Relaxed structures: amorphous Tm0.9Ti0.1O1.55 on GaN

The learned potential PET-MAD made the insulator by melting and quenching. DFT then relaxed each cell, the stacks only partly.

A periodic stack with two interfaces, and hydrogen caps where the channel is cut (Ga120H18N120O71Ti4Tm36), relaxed in r2SCAN:
369
Lattice="9.5674 5.5237 0 -9.5674 5.5237 0 0 0 44.8592" pbc="T T T"
Ga -6.395 5.526 0.041
Ga -1.586 2.765 0.06
Ga 1.59 2.755 0.304
Ga 4.762 8.277 0.316
N 1.576 4.621 0.576
N 4.762 4.605 0.644
N -0.028 7.335 0.606
N 6.362 7.321 0.625
N -1.591 10.127 0.618
N 0.006 1.814 0.679
N 3.211 1.866 0.661
N -4.804 4.597 0.688
N -1.642 4.586 0.694
N -3.19 7.351 0.659
N 3.159 7.357 0.651
N 1.588 10.115 0.661
Ga -0.008 1.824 2.628
Ga -4.782 4.618 2.635
Ga -1.6 4.609 2.602
Ga 1.591 4.629 2.584
Ga 4.78 4.605 2.574
Ga 6.388 7.347 2.615
Ga -6.359 7.366 2.626
Ga -3.183 7.365 2.588
Ga -0.01 7.363 2.561
Ga 3.166 7.357 2.611
Ga -1.591 10.124 2.566
Ga 1.588 10.123 2.584
N 0 0 3.237
N -4.784 2.762 3.237
N -1.595 2.762 3.237
N 1.595 2.762 3.237
N 4.784 2.762 3.237
N -6.378 5.524 3.237
N -3.189 5.524 3.237
N 0 5.524 3.237
N 3.189 5.524 3.237
N 6.378 5.524 3.237
N -1.595 8.286 3.237
N 1.595 8.286 3.237
Ga 0 0 5.194
Ga -4.784 2.762 5.194
Ga -1.595 2.762 5.194
Ga 1.595 2.762 5.194
Ga 4.784 2.762 5.194
Ga -6.378 5.524 5.194
Ga -3.189 5.524 5.194
Ga 0 5.524 5.194
Ga 3.189 5.524 5.194
Ga 6.378 5.524 5.194
Ga -1.595 8.286 5.194
Ga 1.595 8.286 5.194
N -3.189 1.841 5.835
N 0 1.841 5.835
N 3.189 1.841 5.835
N -7.973 4.603 5.835
N -4.784 4.603 5.835
N -1.595 4.603 5.835
N 1.595 4.603 5.835
N 4.784 4.603 5.835
N 7.973 4.603 5.835
N -3.189 7.365 5.835
N 0 7.365 5.835
N 3.189 7.365 5.835
Ga -3.189 1.841 7.792
Ga 0 1.841 7.792
Ga 3.189 1.841 7.792
Ga -7.973 4.603 7.792
Ga -4.784 4.603 7.792
Ga -1.595 4.603 7.792
Ga 1.595 4.603 7.792
Ga 4.784 4.603 7.792
Ga 7.973 4.603 7.792
Ga -3.189 7.365 7.792
Ga 0 7.365 7.792
Ga 3.189 7.365 7.792
N 0 0 8.432
N -4.784 2.762 8.432
N -1.595 2.762 8.432
N 1.595 2.762 8.432
N 4.784 2.762 8.432
N -6.378 5.524 8.432
N -3.189 5.524 8.432
N 0 5.524 8.432
N 3.189 5.524 8.432
N 6.378 5.524 8.432
N -1.595 8.286 8.432
N 1.595 8.286 8.432
Ga 0 0 10.389
Ga -4.784 2.762 10.389
Ga -1.595 2.762 10.389
Ga 1.595 2.762 10.389
Ga 4.784 2.762 10.389
Ga -6.378 5.524 10.389
Ga -3.189 5.524 10.389
Ga 0 5.524 10.389
Ga 3.189 5.524 10.389
Ga 6.378 5.524 10.389
Ga -1.595 8.286 10.389
Ga 1.595 8.286 10.389
N -3.189 1.841 11.029
N 0 1.841 11.029
N 3.189 1.841 11.029
N -7.973 4.603 11.029
N -4.784 4.603 11.029
N -1.595 4.603 11.029
N 1.595 4.603 11.029
N 4.784 4.603 11.029
N 7.973 4.603 11.029
N -3.189 7.365 11.029
N 0 7.365 11.029
N 3.189 7.365 11.029
H -3.189 1.841 12.049
H 0 1.841 12.049
H 3.189 1.841 12.049
H -7.973 4.603 12.049
H -1.595 4.603 12.049
H 4.784 4.603 12.049
H -3.189 7.365 12.049
H 0 7.365 12.049
H 3.189 7.365 12.049
H -3.189 1.841 16.009
H 0 1.841 16.009
H 3.189 1.841 16.009
H -7.973 4.603 16.009
H -1.595 4.603 16.009
H 4.784 4.603 16.009
H -3.189 7.365 16.009
H 0 7.365 16.009
H 3.189 7.365 16.009
N -3.189 1.841 17.029
N 0 1.841 17.029
N 3.189 1.841 17.029
N -7.973 4.603 17.029
N -4.784 4.603 17.029
N -1.595 4.603 17.029
N 1.595 4.603 17.029
N 4.784 4.603 17.029
N 7.973 4.603 17.029
N -3.189 7.365 17.029
N 0 7.365 17.029
N 3.189 7.365 17.029
Ga 0 0 17.669
Ga -4.784 2.762 17.669
Ga -1.595 2.762 17.669
Ga 1.595 2.762 17.669
Ga 4.784 2.762 17.669
Ga -6.378 5.524 17.669
Ga -3.189 5.524 17.669
Ga 0 5.524 17.669
Ga 3.189 5.524 17.669
Ga 6.378 5.524 17.669
Ga -1.595 8.286 17.669
Ga 1.595 8.286 17.669
N 0 0 19.626
N -4.784 2.762 19.626
N -1.595 2.762 19.626
N 1.595 2.762 19.626
N 4.784 2.762 19.626
N -6.378 5.524 19.626
N -3.189 5.524 19.626
N 0 5.524 19.626
N 3.189 5.524 19.626
N 6.378 5.524 19.626
N -1.595 8.286 19.626
N 1.595 8.286 19.626
Ga -3.189 1.841 20.266
Ga 0 1.841 20.266
Ga 3.189 1.841 20.266
Ga -7.973 4.603 20.266
Ga -4.784 4.603 20.266
Ga -1.595 4.603 20.266
Ga 1.595 4.603 20.266
Ga 4.784 4.603 20.266
Ga 7.973 4.603 20.266
Ga -3.189 7.365 20.266
Ga 0 7.365 20.266
Ga 3.189 7.365 20.266
N -3.189 1.841 22.223
N 0 1.841 22.223
N 3.189 1.841 22.223
N -7.973 4.603 22.223
N -4.784 4.603 22.223
N -1.595 4.603 22.223
N 1.595 4.603 22.223
N 4.784 4.603 22.223
N 7.973 4.603 22.223
N -3.189 7.365 22.223
N 0 7.365 22.223
N 3.189 7.365 22.223
Ga 0 0 22.863
Ga -4.784 2.762 22.863
Ga -1.595 2.762 22.863
Ga 1.595 2.762 22.863
Ga 4.784 2.762 22.863
Ga -6.378 5.524 22.863
Ga -3.189 5.524 22.863
Ga 0 5.524 22.863
Ga 3.189 5.524 22.863
Ga 6.378 5.524 22.863
Ga -1.595 8.286 22.863
Ga 1.595 8.286 22.863
N 0 0 24.82
N -4.784 2.762 24.82
N -1.595 2.762 24.82
N 1.595 2.762 24.82
N 4.784 2.762 24.82
N -6.378 5.524 24.82
N -3.189 5.524 24.82
N 0 5.524 24.82
N 3.189 5.524 24.82
N 6.378 5.524 24.82
N -1.595 8.286 24.82
N 1.595 8.286 24.82
Ga 3.176 1.833 25.441
Ga 4.781 4.613 25.437
Ga -0.006 1.843 25.468
Ga -3.191 1.857 25.466
Ga -7.973 4.608 25.484
Ga -4.784 4.603 25.473
Ga -1.596 4.603 25.489
Ga 1.594 4.608 25.478
Ga -3.179 7.359 25.454
Ga -0.001 7.363 25.473
Ga 3.195 7.37 25.481
Ga -1.591 10.126 25.457
N 3.154 1.834 27.362
N -3.2 1.884 27.398
N -0.017 1.851 27.407
N -7.979 4.622 27.436
N -4.786 4.615 27.412
N -1.606 4.61 27.441
N 1.596 4.62 27.435
N 4.777 4.629 27.365
N 7.973 4.611 27.396
N -3.175 7.363 27.397
N -0.009 7.364 27.412
N 3.206 7.386 27.437
Ga 4.764 2.766 27.882
Ga -0.019 0.02 28.046
Ga 1.577 2.76 28.029
Ga 3.193 5.547 28.048
Ga 6.376 5.555 27.964
Ga -1.589 8.3 28.049
Ga 1.59 8.283 28.043
Ga -4.774 2.801 28.109
Ga -1.607 2.757 28.092
Ga -6.362 5.547 28.076
Ga -3.21 5.529 28.059
Ga -0.004 5.527 28.092
O -4.91 8.19 29.683
O 6.426 5.714 29.78
O -0.08 0.064 29.923
O -1.484 2.801 29.923
O 1.583 2.754 29.878
O -6.291 5.405 29.902
O -3.302 5.548 29.944
O 3.348 5.499 29.917
O -0.11 5.567 29.925
O 1.486 8.284 29.859
O -1.66 8.373 29.91
O -4.709 2.827 29.98
Tm 3.223 3.606 30.827
Tm -7.933 4.582 30.936
Tm 4.891 6.492 30.939
Tm -1.646 4.596 31.044
Tm -3.409 7.543 30.956
Tm 7.742 4.719 31.105
Tm 0.077 1.915 31.173
Tm 0.147 7.293 31.195
Tm -4.86 4.564 31.321
O 5.645 4.136 32.003
O -1.748 6.581 32.101
O -0.099 9.269 32.125
O -8.099 6.271 32.424
O -4.661 6.59 32.413
O -6.533 3.871 32.509
O 8.17 6.299 32.489
O -0.519 3.457 32.614
O -3.168 4.114 32.705
O 1.511 6.493 32.654
O 2.76 3.498 32.889
O 4.866 6.805 33.124
Tm -2.412 2.311 33.583
Tm 0.989 4.695 33.643
Tm -6.415 6.88 33.687
Tm 2.859 7.729 33.831
Tm 0.234 10.546 33.795
Tm -2.837 6.168 33.871
Tm 4.607 4.706 33.956
O -0.727 5.748 34.803
O -4.692 5.734 34.94
O 2.7 5.39 34.96
O 1.009 8.732 35.038
O 3.904 2.936 35.181
O 8.351 5.629 35.24
O -7.885 6.026 35.197
O -2.493 8.091 35.206
O -2.182 3.078 35.587
O 0.923 3.427 35.567
O 3.807 8.364 35.715
Tm -0.562 7.589 35.906
O 5.239 5.436 35.978
Ti 2.596 3.907 36.215
Tm -4.073 4.042 36.259
Tm 0.028 1.378 36.394
Tm -0.873 4.53 36.547
Tm -7.306 4.337 36.565
Tm 6.997 4.474 36.563
Tm -4.756 7.105 36.605
O -2.709 5.68 37.15
Tm 4.075 6.773 37.363
O -5.541 5.239 37.498
O 3.018 2.443 37.607
O 2.715 5.007 37.674
O 0.14 6.007 37.793
O -0.829 8.863 37.763
O -8.68 5.57 37.858
O -3.769 8.535 37.898
O -0.046 3.027 37.992
O 7.763 5.996 37.976
O -3.984 2.845 38.091
O 2.618 8.333 38.169
Tm 0.706 7.784 38.948
Tm -2.011 2.402 38.971
Tm 4.146 3.841 39.09
Tm -2.742 6.924 39.076
Tm 1.704 1.547 39.18
Ti -0.762 10.476 39.25
Ti 0.77 4.696 39.298
Tm -5.296 4.147 39.381
O 4.466 5.882 39.447
O 2.062 3.565 39.961
O -0.323 1.081 40.097
O -0.778 4.323 40.076
O -1.134 7.283 40.238
O 0.537 9.504 40.222
O -3.671 5.357 40.294
O -6.529 5.926 40.38
O 1.394 6.247 40.37
O 7.479 4.634 40.591
O -4.056 8.22 40.581
O -2.792 2.427 40.876
Tm 3.425 6.654 41.136
O 3.417 8.732 41.083
Tm -2.129 4.287 41.782
Tm -7.703 4.6 41.835
Tm -4.872 6.487 41.798
Tm -1.579 0.935 41.905
Tm -0.041 7.164 41.974
Ti -3.063 9.142 41.968
O 6.454 5.245 42.968
O -0.461 5.421 43.008
O -9.435 5.585 42.976
O 3.36 5.743 42.98
O -4.493 8.324 43.04
O -1.723 8.293 42.951
O 1.434 8.32 43.028
O -1.531 2.697 43.142
O -3.454 5.408 43.061
O -6.387 5.718 43.125
Ga 3.207 5.53 44.726
Ga 4.815 2.78 44.848
Ga -3.21 5.517 44.847
Ga -0.089 5.474 44.792
Ga 6.349 5.465 44.818
Ga -1.621 8.281 44.841
Ga 1.569 8.281 44.838
Ga 0.025 11.025 44.78

A periodic stack with two interfaces, and hydrogen caps where the channel is cut (Ga120H18N120O71Ti4Tm36), relaxed in r2SCAN:
369
Lattice="9.5674 5.5237 0 -9.5674 5.5237 0 0 0 44.9357" pbc="T T T"
Ga 3.189 5.521 0.022
Ga 1.525 2.816 0.052
Ga -4.765 8.294 0.065
Ga -1.645 8.288 0.062
Ga 6.361 5.544 0.334
Ga -0.008 5.55 0.356
N -4.835 4.662 0.541
N -0.048 1.822 0.618
N 3.147 1.902 0.645
N -7.956 4.597 0.587
N -1.635 4.634 0.619
N 7.985 4.638 0.637
N -3.243 1.878 0.651
N 1.588 4.645 0.737
N 4.784 4.613 0.715
N -3.2 7.329 0.671
N 3.16 7.343 0.687
N -0.018 7.402 0.679
Ga -7.96 4.605 2.545
Ga -4.795 4.624 2.519
Ga -0.007 1.831 2.571
Ga 3.184 1.839 2.58
Ga -3.201 1.865 2.62
Ga -1.624 4.605 2.6
Ga 4.77 4.595 2.649
Ga -3.193 7.347 2.589
Ga 0.006 7.388 2.632
Ga 3.184 7.364 2.597
Ga -1.573 10.129 2.615
Ga 1.609 4.601 2.659
N 0 0 3.237
N -4.784 2.762 3.237
N -1.595 2.762 3.237
N 1.595 2.762 3.237
N 4.784 2.762 3.237
N -6.378 5.524 3.237
N -3.189 5.524 3.237
N 0 5.524 3.237
N 3.189 5.524 3.237
N 6.378 5.524 3.237
N -1.595 8.286 3.237
N 1.595 8.286 3.237
Ga 0 0 5.194
Ga -4.784 2.762 5.194
Ga -1.595 2.762 5.194
Ga 1.595 2.762 5.194
Ga 4.784 2.762 5.194
Ga -6.378 5.524 5.194
Ga -3.189 5.524 5.194
Ga 0 5.524 5.194
Ga 3.189 5.524 5.194
Ga 6.378 5.524 5.194
Ga -1.595 8.286 5.194
Ga 1.595 8.286 5.194
N -3.189 1.841 5.835
N 0 1.841 5.835
N 3.189 1.841 5.835
N -7.973 4.603 5.835
N -4.784 4.603 5.835
N -1.595 4.603 5.835
N 1.595 4.603 5.835
N 4.784 4.603 5.835
N 7.973 4.603 5.835
N -3.189 7.365 5.835
N 0 7.365 5.835
N 3.189 7.365 5.835
Ga -3.189 1.841 7.792
Ga 0 1.841 7.792
Ga 3.189 1.841 7.792
Ga -7.973 4.603 7.792
Ga -4.784 4.603 7.792
Ga -1.595 4.603 7.792
Ga 1.595 4.603 7.792
Ga 4.784 4.603 7.792
Ga 7.973 4.603 7.792
Ga -3.189 7.365 7.792
Ga 0 7.365 7.792
Ga 3.189 7.365 7.792
N 0 0 8.432
N -4.784 2.762 8.432
N -1.595 2.762 8.432
N 1.595 2.762 8.432
N 4.784 2.762 8.432
N -6.378 5.524 8.432
N -3.189 5.524 8.432
N 0 5.524 8.432
N 3.189 5.524 8.432
N 6.378 5.524 8.432
N -1.595 8.286 8.432
N 1.595 8.286 8.432
Ga 0 0 10.389
Ga -4.784 2.762 10.389
Ga -1.595 2.762 10.389
Ga 1.595 2.762 10.389
Ga 4.784 2.762 10.389
Ga -6.378 5.524 10.389
Ga -3.189 5.524 10.389
Ga 0 5.524 10.389
Ga 3.189 5.524 10.389
Ga 6.378 5.524 10.389
Ga -1.595 8.286 10.389
Ga 1.595 8.286 10.389
N -3.189 1.841 11.029
N 0 1.841 11.029
N 3.189 1.841 11.029
N -7.973 4.603 11.029
N -4.784 4.603 11.029
N -1.595 4.603 11.029
N 1.595 4.603 11.029
N 4.784 4.603 11.029
N 7.973 4.603 11.029
N -3.189 7.365 11.029
N 0 7.365 11.029
N 3.189 7.365 11.029
H -3.189 1.841 12.049
H 0 1.841 12.049
H 3.189 1.841 12.049
H -7.973 4.603 12.049
H -1.595 4.603 12.049
H 4.784 4.603 12.049
H -3.189 7.365 12.049
H 0 7.365 12.049
H 3.189 7.365 12.049
H -3.189 1.841 16.009
H 0 1.841 16.009
H 3.189 1.841 16.009
H -7.973 4.603 16.009
H -1.595 4.603 16.009
H 4.784 4.603 16.009
H -3.189 7.365 16.009
H 0 7.365 16.009
H 3.189 7.365 16.009
N -3.189 1.841 17.029
N 0 1.841 17.029
N 3.189 1.841 17.029
N -7.973 4.603 17.029
N -4.784 4.603 17.029
N -1.595 4.603 17.029
N 1.595 4.603 17.029
N 4.784 4.603 17.029
N 7.973 4.603 17.029
N -3.189 7.365 17.029
N 0 7.365 17.029
N 3.189 7.365 17.029
Ga 0 0 17.669
Ga -4.784 2.762 17.669
Ga -1.595 2.762 17.669
Ga 1.595 2.762 17.669
Ga 4.784 2.762 17.669
Ga -6.378 5.524 17.669
Ga -3.189 5.524 17.669
Ga 0 5.524 17.669
Ga 3.189 5.524 17.669
Ga 6.378 5.524 17.669
Ga -1.595 8.286 17.669
Ga 1.595 8.286 17.669
N 0 0 19.626
N -4.784 2.762 19.626
N -1.595 2.762 19.626
N 1.595 2.762 19.626
N 4.784 2.762 19.626
N -6.378 5.524 19.626
N -3.189 5.524 19.626
N 0 5.524 19.626
N 3.189 5.524 19.626
N 6.378 5.524 19.626
N -1.595 8.286 19.626
N 1.595 8.286 19.626
Ga -3.189 1.841 20.266
Ga 0 1.841 20.266
Ga 3.189 1.841 20.266
Ga -7.973 4.603 20.266
Ga -4.784 4.603 20.266
Ga -1.595 4.603 20.266
Ga 1.595 4.603 20.266
Ga 4.784 4.603 20.266
Ga 7.973 4.603 20.266
Ga -3.189 7.365 20.266
Ga 0 7.365 20.266
Ga 3.189 7.365 20.266
N -3.189 1.841 22.223
N 0 1.841 22.223
N 3.189 1.841 22.223
N -7.973 4.603 22.223
N -4.784 4.603 22.223
N -1.595 4.603 22.223
N 1.595 4.603 22.223
N 4.784 4.603 22.223
N 7.973 4.603 22.223
N -3.189 7.365 22.223
N 0 7.365 22.223
N 3.189 7.365 22.223
Ga 0 0 22.863
Ga -4.784 2.762 22.863
Ga -1.595 2.762 22.863
Ga 1.595 2.762 22.863
Ga 4.784 2.762 22.863
Ga -6.378 5.524 22.863
Ga -3.189 5.524 22.863
Ga 0 5.524 22.863
Ga 3.189 5.524 22.863
Ga 6.378 5.524 22.863
Ga -1.595 8.286 22.863
Ga 1.595 8.286 22.863
N 0 0 24.82
N -4.784 2.762 24.82
N -1.595 2.762 24.82
N 1.595 2.762 24.82
N 4.784 2.762 24.82
N -6.378 5.524 24.82
N -3.189 5.524 24.82
N 0 5.524 24.82
N 3.189 5.524 24.82
N 6.378 5.524 24.82
N -1.595 8.286 24.82
N 1.595 8.286 24.82
Ga 3.183 1.845 25.44
Ga 7.978 4.611 25.449
Ga -3.19 7.361 25.447
Ga -3.188 1.848 25.479
Ga 0 1.836 25.479
Ga -7.968 4.603 25.476
Ga -4.791 4.596 25.461
Ga -1.579 4.597 25.47
Ga 1.597 4.605 25.477
Ga 4.784 4.614 25.462
Ga 0.012 7.355 25.455
Ga 3.194 7.359 25.475
N 0.006 1.81 27.43
N -3.177 1.855 27.431
N 3.187 1.878 27.355
N -7.929 4.593 27.419
N -4.79 4.58 27.397
N -1.547 4.579 27.418
N 1.605 4.602 27.408
N 4.809 4.63 27.4
N -3.175 7.341 27.4
N 0.04 7.341 27.393
N 3.212 7.336 27.425
N -1.561 10.129 27.376
Ga -1.551 8.286 27.929
Ga 1.593 2.756 28.043
Ga 4.78 2.78 27.952
Ga -3.175 5.464 27.958
Ga 6.425 5.513 28.038
Ga 1.625 8.265 28.023
Ga -1.569 2.743 28.077
Ga 0.029 5.518 28.115
Ga 3.191 5.493 28.085
Ga -6.349 5.596 28.051
Ga 4.783 8.271 28.072
Ga 0.047 11.015 28.076
O 4.853 2.814 29.786
O -3.149 5.386 29.804
O -6.28 5.819 29.84
O -1.502 8.196 29.761
O 1.529 2.827 29.863
O 3.207 5.437 29.948
O 6.552 5.629 29.858
O 1.681 8.215 29.9
O 0.036 10.827 29.907
O -1.549 2.729 29.965
O 0.151 5.478 29.952
O 4.707 8.265 29.974
Tm -3.138 7.291 30.581
Tm -6.454 4.105 30.89
Tm 3.206 3.119 31.1
Tm -3.218 3.714 31.124
Tm 4.907 6.169 31.073
Tm 8.164 6.289 31.13
Tm -0.057 9.009 31.055
Tm 0.07 3.697 31.155
Tm 1.608 6.407 31.263
O -3.074 1.81 32.299
O 4.774 4.359 32.293
O 1.794 4.466 32.29
O -4.901 4.407 32.404
O -1.378 10.022 32.394
O -1.619 4.388 32.452
O 3.356 6.82 32.499
O -0.162 7.283 32.522
O 1.761 9.257 32.526
O -0.054 1.859 32.588
O -6.725 7.157 32.673
O -3.294 7.26 32.723
Tm 6.506 3.79 33.53
Tm -5.019 6.207 33.657
Tm -1.611 6.156 33.716
Tm -1.691 2.58 33.935
Tm 3.365 5.069 33.921
Tm 3.755 8.385 33.885
Ti 1.356 1.521 33.958
Tm 0.319 8.849 34.195
O -8.701 5.505 34.774
O 4.949 4.038 35.049
O 0.324 2.659 35.069
O -1.981 4.419 35.138
O -4.913 4.484 35.103
O -1.638 9.181 35.145
O 4.254 6.714 35.181
O -6.532 6.884 35.164
O 2.142 8.528 35.316
O 7.447 6.629 35.351
O -3.417 6.755 35.356
O -0.343 6.78 35.356
O 2.029 5.037 35.568
Tm 0.039 4.737 36.217
Tm -6.854 4.95 36.251
Ti -3.446 4.954 36.317
Tm 5.954 5.553 36.418
Tm -5.161 7.961 36.477
Tm -0.431 1.193 36.728
Tm 2.61 6.775 36.684
Tm -1.8 7.805 36.776
O -3.361 3.413 37.378
O -5.001 5.856 37.352
O -1.964 5.698 37.53
O -8.364 5.585 37.622
O -3.558 8.989 37.56
O -0.206 3.124 37.806
O 4.415 6.09 37.934
O 2.974 8.804 37.912
O 1.107 5.669 38.076
O 7.535 6.003 38.058
O 3.308 2.832 38.265
O -0.202 8.063 38.262
Tm 4.768 8.096 38.733
Tm -1.91 4.033 38.909
Tm 1.231 9.53 38.992
Tm 1.561 3.752 39.054
Tm 4.826 4.154 39.331
Tm -5.416 6.067 39.429
Ti 0.079 6.688 39.507
O -3.94 4.528 39.919
Tm 7.679 5.858 40.118
O -0.198 4.774 40.223
O 1.389 7.604 40.405
O -1.914 2.508 40.533
O 2.979 4.691 40.509
O -6.974 5.024 40.484
O -4.967 7.738 40.597
O 0.008 10.456 40.556
O 6.468 4.266 40.712
O -1.243 7.255 40.686
O 4.837 7.368 40.682
O 1.335 2.098 40.873
Ti -8.059 5.929 41.673
Tm -0.302 3.3 41.789
Tm -3.634 3.441 41.835
Tm 3.11 6.852 41.816
Tm -3.167 7.618 41.814
Tm -0.062 8.694 41.935
Tm 3.164 3.27 42.131
O -3.279 5.539 42.885
O -6.823 6.169 43.017
O 0.182 10.818 43.002
O -1.891 2.914 43.145
O 1.532 7.904 43.106
O 4.441 8.179 43.131
O 3.276 5.246 43.179
O -1.66 8.32 43.209
O -4.635 8.364 43.22
O 1.243 3.256 43.251
Ga -3.232 5.551 44.722
Ga -9.533 5.516 44.832
Ga -6.438 5.627 44.787
Ga -1.636 2.776 44.927
Ga 1.613 8.258 44.891
Ga 4.683 8.307 44.911
